Relaxed structures from a DFT study of these cases:
- a Si dangling bond (backed by three O) with added F near the interface of SiO2 on Si0.75Ge0.25(110) strained to Si
- a Si dangling bond (backed by three O) near the interface of SiO2 on Si0.75Ge0.25(110) strained to Si

They can include metastable forms and reference structures, such as a clean host or a free molecule. Learned potentials proposed many of the starting structures, and made any amorphous part.

A periodic cell (FGe24H6O73Si128, charge -1), relaxed in r2SCAN:
232
Lattice="10.8886 0 0 0 11.5491 0 -0.1192 0.8476 31.2664" pbc="T T T"
Si 1.503 4.138 0.548
Si 1.48 0.355 0.619
Si 7.915 2.19 0.639
Si 7.95 6.113 0.622
Si 1.455 7.933 0.639
Si 2.855 6.077 0.681
Si 2.715 9.915 0.701
Si 6.615 0.243 0.846
Si 2.884 2.238 0.777
Si 6.669 4.166 0.834
Si 6.688 8.064 0.842
Si 8.054 9.958 0.792
Si -0.007 0.327 2.506
Si 9.483 2.227 2.456
Si 0.008 4.146 2.455
Si 9.481 6.049 2.457
Ge 0.001 7.976 2.556
Si 9.524 9.949 2.608
Si 4.022 6.071 2.713
Si 3.976 9.927 2.691
Si 5.336 0.268 2.78
Si 4.035 2.203 2.789
Ge 5.395 4.145 2.811
Ge 5.383 8.018 2.798
Si 1.227 0.287 4.541
Si 8.152 2.21 4.465
Si 1.273 4.176 4.488
Si 8.192 6.06 4.49
Si 6.775 0.305 4.612
Ge 2.603 2.215 4.646
Si 2.656 6.063 4.599
Si 1.285 7.959 4.599
Ge 2.632 9.917 4.631
Ge 8.177 9.921 4.595
Si 6.848 4.145 4.659
Si 6.817 7.963 4.669
Si 10.843 0.254 6.508
Ge 9.457 2.178 6.478
Ge 10.861 4.159 6.493
Si 4.071 6.052 6.5
Si 9.487 6.096 6.463
Si 10.855 7.987 6.544
Si 5.449 0.265 6.555
Ge 4.067 2.216 6.59
Si 5.462 4.153 6.556
Si 5.426 7.98 6.567
Si 4.071 9.906 6.556
Si 9.504 9.898 6.574
Ge 8.118 6.063 8.424
Ge 1.338 0.269 8.468
Si 6.783 0.266 8.484
Si 2.696 2.222 8.532
Si 8.118 2.191 8.465
Si 1.328 4.108 8.478
Si 6.766 4.104 8.495
Ge 2.712 6.051 8.471
Si 1.33 7.996 8.473
Si 6.742 8.007 8.521
Si 2.731 9.874 8.496
Si 8.14 9.899 8.493
Si 9.483 2.182 10.39
Si -0.016 4.081 10.407
Si 4.072 6.079 10.429
Ge 9.536 6.055 10.402
Si 0.013 8.012 10.431
Si 9.509 9.894 10.41
Si -0.038 11.815 10.435
Ge 5.401 11.808 10.44
Si 4.008 2.196 10.467
Ge 5.414 4.119 10.465
Si 5.427 7.981 10.475
Si 4.03 9.855 10.463
Si 8.131 2.18 12.321
Si 1.316 4.09 12.349
Si 2.678 2.176 12.398
Si 6.779 4.081 12.423
Ge 8.134 6.039 12.394
Ge 2.677 6.051 12.354
Si 1.304 8.004 12.408
Si 6.743 7.979 12.431
Si 2.704 9.886 12.411
Ge 8.163 9.886 12.386
Si 1.342 11.794 12.356
Si 6.774 11.821 12.394
Si 4.057 2.156 14.308
Ge 9.519 2.199 14.252
Si 0.01 4.133 14.296
Ge 4.1 6.045 14.334
Si 9.526 6.04 14.322
Ge 0.019 11.766 14.346
Si 5.417 11.807 14.312
Si 5.43 4.054 14.351
Si -0.028 7.955 14.36
Si 5.428 8.012 14.389
Si 9.491 9.846 14.374
Si 4.03 9.897 14.378
Si 1.455 4.074 16.155
Ge 8.085 6.024 16.222
Si 6.76 11.805 16.236
Si 2.785 2.149 16.271
Ge 8.208 2.17 16.275
Si 6.74 4.065 16.299
Si 2.736 6.003 16.272
Si 8.083 9.885 16.256
Si 1.36 11.825 16.332
Ge 1.301 7.936 16.374
Si 6.701 7.991 16.378
Si 2.704 9.887 16.357
Si 0.192 4.169 18.078
Si 9.515 5.908 18.093
Si 4.122 2.151 18.229
Si 9.674 2.295 18.19
Si 4.047 5.954 18.216
Si 9.417 9.94 18.167
Si 5.441 11.755 18.178
Si 5.469 4.075 18.3
Si 10.667 7.944 18.274
Si 4.01 9.922 18.342
Si -0.025 11.78 18.258
Si 5.307 7.906 18.353
H 3.189 2.114 19.394
O 8.619 2.712 19.377
O 8.619 5.46 19.404
O 1.065 4.319 19.479
O 3.089 5.997 19.548
O 6.424 11.665 19.486
O 8.534 10.077 19.55
O 0.883 11.543 19.603
O 6.415 4.077 19.655
O 3.135 10.202 19.712
O 6.126 7.635 19.771
Si 8.003 4.079 20.015
Si 1.919 5.321 20.436
Si 7.415 10.826 20.447
Si 0.285 7.909 20.565
Si 1.811 10.619 20.567
O 1.012 6.524 21.015
O 1.095 9.239 21.006
H 9.848 7.947 21.205
Si 6.143 8.134 21.314
O 6.656 9.67 21.279
O 8.383 4.029 21.548
O 8.034 11.899 21.463
O 2.541 4.491 21.648
O 2.087 11.46 21.89
O 4.662 8.16 21.979
O 7.041 7.154 22.249
O 3.234 2.09 22.558
O 4.984 4.057 22.598
Si 3.402 3.687 22.732
Si 7.638 0.862 22.956
O 6.434 1.942 22.954
Si 8.847 4.457 23.048
O 9.214 6.064 23.049
Si 2.131 1.016 23.084
O 0.77 1.809 23.358
Si 8.146 7.205 23.464
O 8.896 1.515 23.622
Si 6.089 3.383 23.6
O 10.077 3.648 23.614
Si 4.489 8.331 23.588
O 8.463 8.809 23.601
O 7.084 11.13 23.75
O 7.421 4.258 23.846
O 3.303 9.336 23.945
O 4.119 6.874 24.208
O 5.885 8.883 24.204
Si 10.294 2.047 24.291
O 2.938 4.046 24.252
Si 7.298 9.673 24.361
O 2.638 11.801 24.429
O 0.875 9.792 24.785
Si 2.402 10.268 24.921
H 0.225 10.517 24.861
O 5.335 3.255 25.046
O 7.805 6.847 25.031
F 10.525 12.057 25.018
Si 3.894 3.804 25.544
Si 3.597 6.702 25.735
O 1.998 6.953 25.828
O 10.172 2.648 25.853
O 7.647 9.883 25.931
O 10.254 7.189 26.146
O 4.004 5.24 26.297
Si 8.778 6.522 26.288
O 8.998 4.939 26.412
H 6.734 12.23 26.424
O 3.247 2.712 26.53
O 2.905 10.069 26.466
O 4.354 7.841 26.588
Si 0.793 7.093 26.89
Si 6.817 10.863 26.934
Si 9.457 3.496 26.974
O 5.356 10.25 27.143
Si 4.083 9.295 27.245
O 8.119 2.83 27.645
O 8.08 7.114 27.628
O 1.351 1.367 27.813
O 0.872 5.841 27.903
O 1.042 8.367 27.854
Si 2.624 2.34 27.953
O 10.428 3.675 28.277
O 7.49 10.867 28.412
O 9.85 12.062 28.571
O 2.152 3.69 28.725
O 9.704 9.451 28.708
Si 0.773 4.54 28.824
O 3.858 8.946 28.825
O 3.712 1.544 28.864
Si 7.451 3.398 28.994
O 7.377 5 28.965
Si 7.41 6.6 28.989
Si 0.385 9.222 29.03
Si 0.522 12.169 28.966
O 5.921 2.896 29.098
O 5.899 7.178 29.106
O 1.116 10.667 29.14
Si 8.933 10.824 29.078
Si 4.743 8.042 29.837
Si 4.787 2.113 29.92
O 8.295 2.943 30.323
O 8.303 7.042 30.291
O 0.635 1.367 30.409
O 0.552 4.94 30.386
O 0.509 8.539 30.497
O 3.753 7.036 30.645
O 8.836 10.906 30.691
O 5.499 0.945 30.787
H 3.547 10.781 30.834
O 3.996 3.096 30.938
O 5.483 9.043 30.873
H 5.56 5.063 31

A periodic cell (FGe24H6O73Si128, charge -1), relaxed in HSE06:
232
Lattice="10.8886 0 0 0 11.5491 0 -0.1192 0.8476 31.2664" pbc="T T T"
Si 1.502 4.141 0.564
Si 7.946 6.123 0.637
Si 1.488 0.36 0.65
Si 7.917 2.203 0.665
Si 2.852 6.083 0.692
Si 1.457 7.941 0.656
Si 2.718 9.92 0.73
Si 2.886 2.246 0.802
Si 8.041 9.971 0.803
Si 6.61 0.26 0.868
Si 6.67 4.177 0.856
Si 6.682 8.071 0.855
Si 10.877 0.335 2.523
Si 9.484 2.236 2.476
Si 0.005 4.156 2.466
Si 9.477 6.056 2.47
Ge -0.003 7.984 2.569
Si 9.521 9.959 2.613
Si 4.018 6.078 2.725
Si 3.976 9.936 2.714
Si 5.334 0.277 2.8
Si 4.039 2.213 2.808
Ge 5.396 4.157 2.832
Ge 5.379 8.025 2.814
Si 8.151 2.218 4.477
Si 1.271 4.187 4.495
Si 8.194 6.068 4.5
Si 1.222 0.294 4.553
Si 6.775 0.314 4.626
Si 2.654 6.072 4.608
Si 1.283 7.967 4.611
Ge 2.629 9.926 4.65
Ge 8.176 9.929 4.602
Ge 2.598 2.224 4.657
Si 6.852 4.155 4.676
Si 6.818 7.969 4.681
Si 10.841 0.26 6.517
Ge 9.457 2.186 6.487
Ge 10.859 4.169 6.5
Si 4.072 6.06 6.504
Si 9.488 6.107 6.468
Si 5.45 0.273 6.564
Ge 4.068 2.225 6.597
Si 5.462 4.163 6.565
Si 5.426 7.988 6.575
Si 10.854 7.997 6.552
Si 4.075 9.914 6.568
Si 9.504 9.905 6.581
Ge 8.116 6.073 8.426
Ge 1.341 0.276 8.473
Si 6.785 0.274 8.488
Si 2.696 2.232 8.537
Si 8.117 2.199 8.471
Si 1.329 4.116 8.482
Si 6.766 4.112 8.499
Ge 2.712 6.061 8.473
Si 1.331 8.006 8.475
Si 6.741 8.017 8.526
Si 2.734 9.881 8.502
Si 8.14 9.907 8.496
Si 9.483 2.19 10.39
Si -0.016 4.086 10.408
Si 4.074 6.09 10.428
Ge 9.54 6.065 10.4
Si 0.015 8.024 10.43
Si 9.51 9.902 10.408
Si -0.039 11.823 10.436
Ge 5.4 11.816 10.441
Si 4.006 2.204 10.468
Ge 5.413 4.127 10.467
Si 5.428 7.989 10.478
Si 4.031 9.861 10.465
Si 8.132 2.188 12.316
Si 1.318 4.097 12.345
Si 1.345 11.8 12.35
Si 2.677 2.183 12.394
Si 6.781 4.088 12.42
Ge 8.135 6.047 12.39
Ge 2.676 6.062 12.35
Si 1.304 8.016 12.404
Si 6.744 7.987 12.431
Si 2.705 9.894 12.409
Ge 8.164 9.894 12.383
Si 6.776 11.83 12.392
Ge 9.524 2.208 14.243
Si 4.058 2.162 14.297
Si 0.014 4.143 14.289
Si 5.429 4.059 14.34
Si 9.532 6.049 14.312
Ge 4.103 6.055 14.328
Ge 0.022 11.771 14.339
Si 5.417 11.815 14.306
Si -0.025 7.964 14.353
Si 5.43 8.023 14.387
Si 4.032 9.906 14.372
Si 9.493 9.851 14.369
Si 1.463 4.082 16.143
Ge 8.084 6.035 16.206
Si 8.083 9.893 16.247
Si 6.763 11.812 16.225
Si 2.79 2.156 16.257
Ge 8.211 2.178 16.264
Si 6.745 4.071 16.277
Si 2.739 6.012 16.265
Si 2.704 9.895 16.346
Si 1.367 11.834 16.319
Ge 1.301 7.944 16.367
Si 6.7 8.002 16.376
Si 0.199 4.18 18.064
Si 9.518 5.913 18.074
Si 4.133 2.158 18.206
Si 9.684 2.306 18.173
Si 4.056 5.953 18.203
Si 9.418 9.955 18.155
Si -0.019 11.791 18.239
Si 5.443 11.759 18.163
Si 5.481 4.077 18.273
Si 10.658 7.954 18.259
Si 4.007 9.932 18.329
Si 5.301 7.913 18.35
H 3.203 2.13 19.371
O 8.642 2.72 19.368
O 8.625 5.46 19.38
O 1.067 4.331 19.463
O 3.11 5.973 19.538
O 8.54 10.103 19.537
O 6.417 11.66 19.472
O 6.43 4.073 19.621
O 0.887 11.56 19.583
O 3.135 10.226 19.695
O 6.107 7.644 19.771
Si 8.011 4.082 19.993
Si 1.926 5.325 20.422
Si 7.413 10.833 20.435
Si 0.292 7.919 20.545
Si 1.809 10.636 20.547
O 1.031 6.542 20.983
O 1.097 9.253 20.971
H 9.865 7.951 21.204
Si 6.142 8.142 21.313
O 6.667 9.669 21.262
O 8.375 4.044 21.528
O 8.016 11.908 21.454
O 2.526 4.502 21.646
O 2.066 11.467 21.878
O 4.667 8.176 21.985
O 7.038 7.165 22.25
O 3.197 2.098 22.539
O 4.964 4.043 22.588
Si 3.382 3.687 22.724
Si 7.621 0.856 22.95
O 6.421 1.937 22.953
Si 8.827 4.456 23.033
O 9.197 6.061 23.047
Si 2.106 1.02 23.074
O 0.743 1.8 23.361
Si 8.139 7.206 23.469
O 8.877 1.494 23.628
Si 6.071 3.378 23.588
O 10.044 3.633 23.601
Si 4.488 8.342 23.591
O 8.459 8.807 23.605
O 7.063 11.12 23.73
O 7.397 4.26 23.819
O 3.313 9.359 23.943
O 2.929 4.042 24.246
O 4.092 6.894 24.209
O 5.887 8.874 24.212
Si 10.269 2.042 24.293
Si 7.293 9.674 24.357
O 2.635 11.814 24.414
O 0.89 9.816 24.809
Si 2.418 10.287 24.923
H 0.244 10.542 24.887
O 5.324 3.256 25.036
O 7.813 6.851 25.038
F 10.508 12.065 25.032
Si 3.887 3.808 25.535
Si 3.585 6.71 25.736
O 10.144 2.659 25.847
O 1.988 6.951 25.853
O 7.649 9.905 25.919
O 10.251 7.181 26.174
O 4.002 5.245 26.278
Si 8.772 6.523 26.303
O 8.98 4.941 26.425
H 6.699 12.237 26.41
O 3.244 2.726 26.531
O 2.939 10.089 26.461
O 4.346 7.842 26.591
Si 0.789 7.104 26.916
Si 6.821 10.876 26.928
Si 9.452 3.504 26.981
O 5.38 10.231 27.17
Si 4.096 9.295 27.251
O 8.071 7.115 27.641
O 8.129 2.84 27.68
O 1.372 1.375 27.845
O 0.877 5.872 27.948
O 1.031 8.389 27.862
Si 2.637 2.359 27.96
O 10.444 3.695 28.265
O 7.517 10.906 28.39
O 9.873 12.078 28.603
O 2.16 3.711 28.721
O 9.71 9.474 28.737
Si 0.781 4.552 28.835
O 3.866 8.941 28.828
O 3.736 1.579 28.866
Si 7.465 3.412 29.027
O 7.39 5.01 28.992
Si 7.409 6.607 29.006
Si 0.389 9.238 29.049
Si 0.544 12.177 28.995
O 5.937 2.917 29.139
O 5.897 7.175 29.125
Si 8.94 10.849 29.089
O 1.128 10.675 29.163
Si 4.742 8.042 29.848
Si 4.793 2.137 29.942
O 8.296 7.053 30.309
O 0.657 1.367 30.438
O 8.306 2.964 30.356
O 0.56 4.924 30.402
O 0.519 8.555 30.512
O 3.75 7.046 30.661
O 8.803 10.927 30.695
O 5.491 0.968 30.815
O 5.483 9.04 30.884
H 3.553 10.79 30.867
O 3.986 3.109 30.954
H 5.559 5.066 31.024
